Relaxed surfaces of PbSbO2Br (I4mm)

Miller indices refer to the conventional cell with roughly a = 3.9 Å, c = 13.0 Å. A slab's termination, or an adsorbate's site, needn't be the most stable one. Unless it was free, the lattice is the bulk crystal's, which may come from another functional.

A (110) slab (6 Br, 12 O, 6 Pb and 6 Sb atoms), relaxed in r2SCAN+rVV10:
30
Lattice="5.524 0 0 -2.762 6.4769 0 0 0 30.9919" pbc="T T F"
O -0.486 5.306 7.694
Pb -2.281 6.424 8.281
Br 2.522 2.03 8.424
Sb -0.192 3.903 8.952
O 1.219 4.839 10.065
O -1.613 4.969 10.097
Br -0.067 1.547 11.282
Pb 2.722 0.014 11.377
Sb 2.595 4.011 11.404
O 1.35 5.01 12.743
O -1.378 4.997 12.804
Br 2.718 1.721 14.1
Sb -0.1 4.041 14.134
Pb 2.728 6.475 14.12
O -1.452 4.95 15.522
O 1.31 4.95 15.47
Br -0.044 1.721 16.892
Sb 2.662 4.041 16.858
Pb -0.034 6.475 16.872
O -1.412 5.01 18.249
O 1.384 4.997 18.188
Pb 5.484 0.014 19.615
Sb -0.167 4.011 19.588
Br 2.695 1.547 19.71
O -1.543 4.839 20.927
O 1.149 4.969 20.895
Sb 2.57 3.903 22.04
Br -0.24 2.03 22.568
Pb 0.481 6.424 22.711
O 2.276 5.306 23.298

A (110) slab (8 Br, 16 O, 8 Pb and 8 Sb atoms), relaxed in r2SCAN+rVV10 with the first 12 atoms held:
40
Lattice="5.524 0 0 -2.762 6.4769 0 0 0 36.5159" pbc="T T F"
O -1.381 4.975 15.496
O 1.381 4.975 15.496
Br 0 1.81 16.877
Sb 2.762 4.008 16.877
Pb 0 6.469 16.877
O -1.381 4.975 18.258
O 1.381 4.975 18.258
Br 2.762 1.81 19.639
Sb 0 4.008 19.639
Pb 2.762 6.469 19.639
O -1.381 4.975 21.02
O 1.381 4.975 21.02
O -0.393 5.349 7.706
Pb -2.195 6.46 8.292
Br 2.606 2.068 8.441
Sb -0.102 3.941 8.959
O 1.297 4.879 10.087
O -1.535 4.997 10.097
Br 0.003 1.576 11.292
Pb 2.794 0.045 11.385
Sb 2.684 4.046 11.418
O -1.32 5.016 12.791
O 1.413 5.037 12.765
Pb 0.029 0.018 14.139
Br 2.783 1.743 14.125
Sb -0.016 4.065 14.129
Pb 2.791 0.018 22.377
Br 0.021 1.743 22.39
Sb 2.746 4.065 22.387
O 1.442 5.016 23.725
O -1.349 5.037 23.751
Pb 0.032 0.045 25.131
Sb -0.078 4.046 25.097
Br 2.765 1.576 25.224
O -1.465 4.879 26.429
O 1.227 4.997 26.419
Sb 2.66 3.941 27.557
Br -0.156 2.068 28.075
Pb 0.567 6.46 28.224
O 2.369 5.349 28.81
